Relaxed structures from a DFT study of Y on W's site at the 1/2⟨111⟩ screw dislocation in W (Im-3m)

They can include metastable forms and reference structures, such as a clean host or a free molecule. Learned potentials proposed many of the starting structures, and made any amorphous part.

The defect in the dipole's cell (W692Y), relaxed in PBEsol with the first 510 atoms held:
693
Lattice="27.0911 -24.573 1.3645 27.0911 24.573 -1.3645 0 0 8.1959" pbc="T T T"
W 27.739 21.22 -1.048
W 14.846 12.286 -0.56
W 38.057 12.286 -0.622
W 18.725 10.058 -0.394
W 34.188 10.056 -0.444
W 18.725 14.513 -0.394
W 34.188 14.516 -0.444
W 18.73 5.598 -0.292
W 22.596 7.825 -0.271
W 30.321 7.82 -0.297
W 26.46 10.053 -0.285
W 22.595 12.285 -0.315
W 30.324 12.285 -0.341
W 26.46 14.517 -0.285
W 22.596 16.746 -0.27
W 30.321 16.75 -0.297
W 30.312 3.35 -0.165
W 26.457 5.587 -0.202
W 26.457 18.983 -0.201
W 30.312 21.222 -0.164
W 18.73 1.13 -0.056
W 9.648 3.382 -0.082
W 22.593 3.359 -0.137
W 26.447 1.117 -0.048
W 26.448 23.455 -0.047
W 9.663 7.834 0.073
W 18.719 -3.354 0.215
W 14.889 -1.138 0.218
W 13.558 5.616 0.33
W 13.552 10.061 0.293
W 4.501 -1.111 0.377
W 36.767 14.515 0.355
W 14.84 -5.6 0.491
W 8.349 1.134 0.536
W 17.436 7.83 0.506
W 32.897 7.823 0.546
W 17.432 12.285 0.46
W 32.9 12.285 0.502
W 32.897 16.749 0.546
W 38.052 -10.062 0.614
W 4.494 3.365 0.618
W 21.306 10.056 0.584
W 29.036 10.053 0.603
W 25.172 12.285 0.616
W 21.306 14.514 0.584
W 29.035 14.518 0.603
W 13.577 1.143 0.677
W 17.444 3.369 0.681
W 21.307 5.595 0.679
W 29.031 5.586 0.688
W 25.172 7.822 0.658
W 25.172 16.748 0.659
W 29.031 18.985 0.689
W 10.966 -7.831 0.756
W 10.956 -3.378 0.835
W 25.167 3.355 0.781
W 25.166 21.217 0.783
W 21.302 1.125 0.865
W 29.02 1.113 0.852
W 8.365 5.604 0.854
W 7.092 -5.594 1.009
W 29.011 -3.359 1.044
W 17.446 -1.116 1.026
W 25.157 -1.118 0.955
W 25.147 -18.984 1.107
W 25.147 -5.588 1.108
W 21.292 -3.351 1.072
W 12.257 3.415 1.137
W 12.257 7.837 1.137
W 32.874 -18.973 1.198
W 29.008 -16.746 1.177
W 25.144 -14.517 1.191
W 21.28 -12.286 1.248
W 29.009 -12.286 1.222
W 25.144 -10.054 1.192
W 21.283 -7.821 1.204
W 29.009 -7.825 1.177
W 32.874 -5.599 1.199
W 7.067 -1.116 1.246
W 32.879 -14.514 1.3
W 32.879 -10.059 1.301
W 17.422 -5.593 1.263
W 16.141 10.059 1.327
W 35.477 12.286 1.317
W 16.141 14.512 1.328
W 17.416 -10.056 1.35
W 13.556 -3.378 1.437
W 3.211 1.126 1.408
W 16.149 5.603 1.419
W 35.476 16.746 1.351
W 13.547 -12.287 1.528
W 36.758 -12.287 1.467
W 13.547 -7.831 1.515
W 20.017 7.828 1.501
W 23.884 10.054 1.53
W 31.611 10.053 1.461
W 20.015 12.285 1.454
W 27.748 12.285 1.518
W 23.884 14.516 1.531
W 31.611 14.518 1.461
W 10.935 1.141 1.594
W 7.069 3.37 1.591
W 23.882 5.591 1.617
W 31.605 5.588 1.551
W 27.747 7.82 1.56
W 27.747 16.75 1.561
W 23.882 18.98 1.618
W 31.605 18.983 1.552
W 40.643 -10.062 1.658
W 16.163 1.133 1.737
W 20.019 3.365 1.655
W 27.739 3.351 1.683
W 27.739 21.22 1.684
W 9.673 -5.6 1.781
W 23.876 1.121 1.778
W 27.728 -23.452 1.859
W 20.012 -1.111 1.896
W 27.729 -1.121 1.861
W 10.956 5.617 1.943
W 27.721 -18.98 2.021
W 27.722 -5.591 2.021
W 23.865 -3.352 1.955
W 31.585 -3.365 1.984
W 23.857 -16.751 2.078
W 31.587 -16.744 2.137
W 27.72 -14.516 2.108
W 23.856 -12.286 2.12
W 27.72 -10.055 2.108
W 23.857 -7.821 2.079
W 31.587 -7.828 2.138
W 19.999 -5.588 2.088
W 5.793 -3.355 2.058
W 16.145 -3.365 2.138
W 9.624 -1.138 2.056
W 38.057 12.286 2.11
W 31.589 -12.286 2.185
W 19.993 -10.054 2.177
W 1.929 -1.114 2.218
W 14.85 7.834 2.201
W 14.846 12.286 2.172
W 35.463 -14.513 2.311
W 16.127 -12.286 2.321
W 35.463 -10.06 2.311
W 16.128 -7.826 2.288
W 5.783 1.13 2.329
W 18.725 10.058 2.338
W 34.188 10.056 2.288
W 18.725 14.513 2.338
W 34.188 14.516 2.288
W 14.865 3.382 2.354
W 18.73 5.598 2.44
W 30.321 7.82 2.435
W 26.46 10.053 2.447
W 22.595 12.285 2.417
W 30.324 12.285 2.391
W 26.46 14.517 2.447
W 30.321 16.75 2.435
W 39.348 -12.287 2.501
W 12.256 -10.059 2.502
W 12.257 -5.603 2.502
W 12.258 -1.144 2.499
W 26.457 5.587 2.53
W 22.596 7.825 2.461
W 22.596 16.746 2.462
W 26.457 18.983 2.531
W 9.648 3.382 2.65
W 22.593 3.359 2.595
W 30.312 3.35 2.567
W 30.312 21.222 2.568
W 18.73 1.13 2.676
W 26.447 1.117 2.684
W 26.448 23.455 2.685
W 22.584 -1.114 2.787
W 30.302 -1.126 2.774
W 9.663 7.834 2.805
W 26.437 -21.217 2.856
W 8.368 -3.366 2.867
W 18.719 -3.354 2.947
W 26.438 -3.355 2.857
W 30.297 -18.976 2.959
W 26.432 -16.749 2.979
W 22.568 -14.518 3.035
W 26.432 -12.285 3.023
W 22.568 -10.053 3.035
W 26.432 -7.823 2.98
W 22.573 -5.587 2.95
W 30.297 -5.596 2.959
W 14.889 -1.138 2.95
W 13.552 10.061 3.025
W 34.168 -16.743 3.132
W 30.298 -14.515 3.054
W 18.704 -12.286 3.137
W 30.298 -10.057 3.055
W 18.707 -7.823 3.093
W 34.168 -7.831 3.133
W 4.501 -1.111 3.109
W 13.558 5.616 3.062
W 36.767 14.515 3.087
W 34.172 -12.286 3.178
W 14.84 -5.6 3.223
W 17.436 7.83 3.238
W 17.432 12.285 3.192
W 32.9 12.285 3.234
W 38.052 -14.512 3.345
W 14.837 -10.058 3.283
W 38.052 -10.062 3.346
W 8.349 1.134 3.268
W 32.897 7.823 3.278
W 21.306 10.056 3.316
W 29.036 10.053 3.335
W 25.172 12.285 3.348
W 21.306 14.514 3.316
W 29.035 14.518 3.335
W 32.897 16.749 3.278
W 13.577 1.143 3.409
W 4.494 3.365 3.35
W 17.444 3.369 3.413
W 21.307 5.595 3.411
W 29.031 5.586 3.42
W 25.172 7.822 3.39
W 25.172 16.748 3.391
W 29.031 18.985 3.421
W 10.966 -7.831 3.488
W 25.167 3.355 3.513
W 25.166 21.217 3.515
W 10.956 -3.378 3.567
W 21.302 1.125 3.597
W 29.02 1.113 3.584
W 8.365 5.604 3.586
W 7.092 -5.594 3.741
W 25.157 -1.118 3.687
W 29.011 -21.213 3.774
W 25.147 -18.984 3.839
W 25.147 -5.588 3.84
W 21.292 -3.351 3.804
W 29.011 -3.359 3.776
W 17.446 -1.116 3.758
W 32.874 -18.973 3.93
W 29.008 -16.746 3.909
W 25.144 -14.517 3.923
W 25.144 -10.054 3.924
W 21.283 -7.821 3.936
W 29.009 -7.825 3.909
W 32.874 -5.599 3.931
W 12.257 3.415 3.869
W 12.257 7.837 3.869
W 32.879 -14.514 4.032
W 21.28 -12.286 3.98
W 29.009 -12.286 3.954
W 32.879 -10.059 4.033
W 17.422 -5.593 3.995
W 7.067 -1.116 3.978
W 35.477 12.286 4.049
W 17.416 -10.056 4.082
W 3.211 1.126 4.14
W 16.141 10.059 4.059
W 16.141 14.512 4.06
W 35.476 16.746 4.083
W 36.758 -12.287 4.199
W 13.547 -7.831 4.247
W 13.556 -3.378 4.169
W 16.149 5.603 4.151
W 20.017 7.828 4.233
W 31.611 10.053 4.193
W 20.015 12.285 4.186
W 31.611 14.518 4.193
W 13.547 -12.287 4.26
W 10.935 1.141 4.326
W 7.069 3.37 4.323
W 23.882 5.591 4.349
W 31.605 5.588 4.283
W 27.747 7.82 4.292
W 23.884 10.054 4.262
W 27.748 12.285 4.25
W 23.884 14.516 4.263
W 27.747 16.75 4.293
W 31.605 18.983 4.283
W 40.643 -10.062 4.39
W 20.019 3.365 4.387
W 27.739 3.351 4.415
W 23.882 18.98 4.35
W 27.739 21.22 4.416
W 9.673 -5.6 4.513
W 16.163 1.133 4.469
W 23.876 1.121 4.51
W 27.728 -23.452 4.591
W 20.012 -1.111 4.628
W 27.729 -1.121 4.593
W 23.865 -3.352 4.687
W 31.585 -3.365 4.716
W 10.956 5.617 4.675
W 27.721 -18.98 4.753
W 23.857 -16.751 4.81
W 27.72 -14.516 4.84
W 27.72 -10.055 4.84
W 23.857 -7.821 4.811
W 19.999 -5.588 4.82
W 27.722 -5.591 4.753
W 5.793 -3.355 4.79
W 9.624 -1.138 4.788
W 38.057 12.286 4.842
W 31.587 -16.744 4.869
W 23.856 -12.286 4.852
W 31.589 -12.286 4.917
W 19.993 -10.054 4.909
W 31.587 -7.828 4.87
W 16.145 -3.365 4.87
W 14.85 7.834 4.933
W 14.846 12.286 4.904
W 35.463 -14.513 5.043
W 35.463 -10.06 5.043
W 16.128 -7.827 5.02
W 1.929 -1.114 4.95
W 34.188 10.056 5.02
W 34.188 14.516 5.02
W 16.127 -12.286 5.053
W 5.783 1.13 5.061
W 14.865 3.382 5.086
W 18.725 10.058 5.07
W 22.595 12.285 5.149
W 30.324 12.285 5.123
W 18.725 14.513 5.07
W 39.348 -12.287 5.233
W 12.256 -10.059 5.234
W 12.257 -5.603 5.234
W 12.258 -1.144 5.231
W 18.73 5.598 5.172
W 22.596 7.825 5.193
W 30.321 7.82 5.167
W 26.46 10.053 5.179
W 26.46 14.517 5.179
W 22.596 16.746 5.194
W 30.321 16.75 5.167
W 22.593 3.359 5.327
W 30.312 3.35 5.299
W 26.457 5.587 5.262
W 26.457 18.983 5.263
W 30.312 21.222 5.3
W 18.73 1.13 5.408
W 26.447 1.117 5.416
W 9.648 3.382 5.382
W 26.448 23.455 5.417
W 22.584 -1.114 5.519
W 30.302 -1.126 5.506
W 9.663 7.834 5.537
W 26.437 -21.217 5.588
W 8.368 -3.366 5.599
W 26.438 -3.355 5.589
W 30.297 -18.976 5.691
W 26.432 -16.749 5.711
W 26.432 -7.823 5.712
W 22.573 -5.587 5.682
W 30.297 -5.596 5.691
W 18.719 -3.354 5.679
W 14.889 -1.138 5.682
W 22.568 -14.518 5.767
W 30.298 -14.515 5.786
W 26.432 -12.285 5.755
W 22.568 -10.053 5.767
W 30.298 -10.057 5.786
W 18.707 -7.823 5.825
W 4.501 -1.111 5.841
W 13.558 5.616 5.794
W 13.552 10.061 5.757
W 36.767 14.515 5.819
W 34.168 -16.743 5.864
W 18.704 -12.286 5.869
W 34.172 -12.286 5.91
W 34.168 -7.831 5.865
W 17.432 12.285 5.924
W 14.837 -10.058 6.015
W 14.84 -5.6 5.955
W 8.349 1.134 6
W 17.436 7.83 5.97
W 32.897 7.823 6.01
W 21.306 10.056 6.048
W 32.9 12.285 5.966
W 21.306 14.514 6.048
W 32.897 16.749 6.01
W 38.052 -14.512 6.077
W 38.052 -10.062 6.078
W 13.577 1.143 6.141
W 4.494 3.365 6.082
W 17.444 3.369 6.145
W 21.307 5.595 6.143
W 25.172 7.822 6.122
W 29.036 10.053 6.067
W 25.172 12.285 6.08
W 29.035 14.518 6.067
W 25.172 16.748 6.123
W 10.966 -7.831 6.22
W 25.167 3.355 6.245
W 29.031 5.586 6.152
W 29.031 18.985 6.153
W 25.166 21.217 6.247
W 10.956 -3.378 6.299
W 21.302 1.125 6.329
W 29.02 1.113 6.316
W 8.365 5.604 6.318
W 25.157 -1.118 6.419
W 29.011 -21.213 6.506
W 7.092 -5.594 6.473
W 21.292 -3.351 6.536
W 29.011 -3.359 6.508
W 17.446 -1.116 6.49
W 25.147 -18.984 6.571
W 29.008 -16.746 6.641
W 29.009 -7.825 6.641
W 25.147 -5.588 6.572
W 12.257 3.415 6.601
W 12.257 7.837 6.601
W 32.874 -18.973 6.662
W 25.144 -14.517 6.655
W 21.28 -12.286 6.712
W 29.009 -12.286 6.686
W 25.144 -10.054 6.655
W 21.283 -7.821 6.668
W 17.422 -5.593 6.727
W 32.874 -5.599 6.663
W 7.067 -1.116 6.71
W 32.879 -14.514 6.764
W 17.416 -10.056 6.814
W 32.879 -10.059 6.765
W 16.141 10.059 6.791
W 35.477 12.286 6.781
W 16.141 14.512 6.792
W 35.476 16.746 6.815
W 36.758 -12.287 6.931
W 13.556 -3.378 6.901
W 3.211 1.126 6.872
W 16.149 5.603 6.883
W 31.611 10.053 6.925
W 20.015 12.285 6.918
W 31.611 14.518 6.926
W 13.547 -12.287 6.992
W 13.547 -7.831 6.979
W 31.605 5.588 7.015
W 20.017 7.828 6.965
W 27.747 7.82 7.024
W 23.884 10.054 6.994
W 27.748 12.285 6.982
W 23.884 14.516 6.995
W 27.747 16.75 7.025
W 31.605 18.983 7.016
W 40.643 -10.062 7.122
W 10.935 1.141 7.058
W 7.069 3.37 7.055
W 20.019 3.365 7.119
W 27.739 3.351 7.147
W 23.882 5.591 7.081
W 23.882 18.98 7.082
W 9.673 -5.6 7.245
W 16.163 1.133 7.201
W 23.876 1.121 7.242
W 27.728 -23.452 7.323
W 27.729 -1.121 7.325
W 23.865 -3.352 7.419
W 31.585 -3.365 7.448
W 20.012 -1.111 7.36
W 10.956 5.617 7.407
W 27.721 -18.98 7.485
W 23.857 -16.751 7.542
W 23.857 -7.821 7.543
W 27.722 -5.591 7.485
W 5.793 -3.355 7.522
W 9.624 -1.138 7.52
W 31.587 -16.744 7.601
W 27.72 -14.516 7.572
W 23.856 -12.286 7.584
W 31.589 -12.286 7.649
W 19.993 -10.054 7.641
W 27.72 -10.055 7.572
W 31.587 -7.828 7.602
W 19.999 -5.588 7.552
W 16.145 -3.365 7.602
W 1.929 -1.114 7.682
W 14.85 7.834 7.665
W 35.463 -14.513 7.775
W 16.127 -12.286 7.785
W 35.463 -10.06 7.775
W 16.128 -7.827 7.752
W 5.783 1.13 7.793
W 14.865 3.382 7.819
W 39.348 -12.287 7.966
W 12.256 -10.059 7.966
W 12.257 -5.603 7.966
W 12.258 -1.144 7.963
W 30.302 -1.126 8.238
W 26.437 -21.217 8.32
W 8.368 -3.366 8.331
W 26.438 -3.355 8.321
W 22.584 -1.114 8.251
W 30.297 -18.976 8.423
W 26.432 -16.749 8.443
W 26.432 -7.823 8.444
W 22.573 -5.587 8.414
W 30.297 -5.596 8.423
W 22.568 -14.518 8.499
W 30.298 -14.515 8.518
W 26.432 -12.285 8.487
W 22.568 -10.053 8.499
W 30.298 -10.057 8.519
W 34.168 -16.743 8.596
W 18.704 -12.286 8.601
W 34.172 -12.286 8.642
W 18.707 -7.823 8.557
W 34.168 -7.831 8.597
W 14.837 -10.058 8.748
W 38.052 -14.512 8.809
W 29.011 -21.213 9.238
W 44.516 5.606 -0.091
W 40.61 3.423 0.132
W 34.159 -3.371 0.229
W 37.997 -1.144 0.239
W 40.637 7.838 0.16
W 47.117 -3.372 0.28
W 43.268 -1.163 0.343
W 50.97 -1.122 0.408
W 36.758 5.607 0.431
W 36.765 10.061 0.358
W 47.106 1.108 0.517
W 38.039 -5.632 0.576
W 36.702 1.14 0.706
W 32.882 3.354 0.696
W 47.093 5.593 0.725
W 21.311 18.972 0.676
W 41.941 -7.838 0.831
W 43.238 3.386 0.789
W 43.221 7.834 0.931
W 41.962 -3.403 0.968
W 32.872 -1.132 0.966
W 45.827 -5.608 1.067
W 39.347 10.063 1.141
W 21.284 -16.749 1.205
W 49.688 -3.362 1.226
W 39.324 1.156 1.233
W 39.345 5.615 1.154
W 36.74 -3.385 1.283
W 45.839 -1.145 1.297
W 17.417 -14.513 1.354
W 36.752 -7.837 1.437
W 49.682 1.113 1.417
W 35.474 7.829 1.356
W 35.453 3.367 1.512
W 20.019 16.74 1.5
W 45.818 3.365 1.587
W 40.645 -5.623 1.684
W 31.591 1.11 1.746
W 41.988 1.178 1.67
W 44.528 -7.836 1.866
W 35.44 -1.134 1.909
W 40.673 -1.145 1.942
W 41.932 5.622 1.88
W 41.929 10.061 1.924
W 23.868 -21.22 1.953
W 44.545 -3.383 2.031
W 38.054 7.839 2.133
W 19.994 -14.517 2.179
W 35.453 -5.605 2.219
W 48.401 -1.128 2.22
W 38.035 3.382 2.233
W 52.249 1.117 2.319
W 44.563 1.114 2.378
W 48.388 3.35 2.434
W 34.18 5.593 2.382
W 39.347 -7.842 2.499
W 39.349 -3.412 2.487
W 34.156 1.115 2.617
W 44.515 5.603 2.639
W 43.243 -5.612 2.774
W 40.633 3.408 2.846
W 40.636 7.84 2.891
W 22.574 -18.985 2.95
W 34.161 -3.37 2.959
W 47.117 -3.373 3.014
W 38.034 -1.14 2.963
W 18.71 -16.744 3.097
W 43.276 -1.163 3.061
W 50.971 -1.123 3.141
W 36.765 10.061 3.09
W 36.759 5.605 3.16
W 38.045 -5.619 3.305
W 47.113 1.108 3.252
W 36.719 1.137 3.437
W 32.881 3.355 3.427
W 21.311 18.973 3.408
W 43.248 3.388 3.517
W 47.091 5.593 3.459
W 41.941 -7.838 3.561
W 41.954 -3.396 3.691
W 32.872 -1.132 3.696
W 43.222 7.834 3.666
W 45.827 -5.608 3.797
W 21.285 -16.749 3.937
W 39.341 5.618 3.887
W 39.347 10.064 3.874
W 36.739 -3.384 4.011
W 49.687 -3.362 3.957
W 45.841 -1.141 4.02
W 39.345 1.148 3.982
W 17.417 -14.512 4.085
W 49.681 1.113 4.149
W 35.473 7.829 4.088
W 36.753 -7.836 4.168
W 42.02 1.12 4.22
W 35.452 3.364 4.245
W 20.019 16.74 4.232
W 45.824 3.355 4.307
W 40.648 -5.623 4.418
W 31.589 1.111 4.477
W 44.529 -7.835 4.598
W 35.44 -1.132 4.637
W 41.927 5.622 4.603
W 23.868 -21.22 4.686
W 40.669 -1.169 4.686
W 41.929 10.061 4.655
W 44.545 -3.378 4.764
W 19.994 -14.517 4.912
W 35.453 -5.605 4.95
W 38.054 7.838 4.863
W 48.401 -1.129 4.955
W 38.033 3.394 4.956
W 44.556 1.106 5.106
W 52.249 1.117 5.052
W 34.179 5.594 5.113
W 39.347 -7.841 5.23
W 39.342 -3.429 5.217
W 48.388 3.352 5.168
W 34.142 1.117 5.346
W 44.512 5.597 5.374
W 43.244 -5.614 5.504
W 40.628 3.404 5.564
W 40.636 7.84 5.624
W 22.574 -18.985 5.682
W 34.159 -3.371 5.689
W 47.116 -3.37 5.745
W 38.013 -1.17 5.687
W 18.71 -16.743 5.828
W 43.277 -1.189 5.776
W 36.766 10.059 5.823
W 50.97 -1.122 5.873
W 36.757 5.608 5.891
W 38.043 -5.622 6.036
W 47.117 1.107 5.982
W 21.31 18.973 6.14
W 36.684 1.135 6.166
W 32.879 3.356 6.16
W 43.263 3.404 6.224
W 47.091 5.591 6.189
W 41.942 -7.84 6.293
W 41.96 -3.411 6.426
W 32.872 -1.132 6.429
W 43.219 7.834 6.396
W 45.825 -5.605 6.528
W 39.339 5.623 6.614
W 39.347 10.063 6.606
W 21.285 -16.749 6.669
W 36.732 -3.389 6.746
W 49.688 -3.362 6.689
W 39.172 1.145 6.718
W 17.417 -14.513 6.819
W 45.83 -1.139 6.757
W 35.474 7.829 6.821
W 36.752 -7.838 6.899
W 49.677 1.114 6.882
Y 41.899 1.092 7.043
W 35.448 3.371 6.976
W 45.821 3.36 7.045
W 20.019 16.741 6.963
W 40.649 -5.629 7.149
W 31.588 1.111 7.21
W 44.529 -7.835 7.33
W 41.928 5.611 7.339
W 23.867 -21.22 7.418
W 40.586 -1.289 7.402
W 35.432 -1.136 7.37
W 41.929 10.062 7.387
W 44.548 -3.387 7.5
W 19.994 -14.516 7.644
W 38.055 7.836 7.597
W 35.453 -5.605 7.683
W 48.399 -1.13 7.687
W 38.024 3.396 7.694
W 52.25 1.117 7.783
W 34.178 5.596 7.847
W 44.584 1.119 7.867
W 48.385 3.351 7.899
W 39.346 -7.845 7.962
W 39.33 -3.441 7.953
W 34.152 1.115 8.082
W 43.244 -5.614 8.239
W 22.575 -18.985 8.414
W 18.708 -16.748 8.56
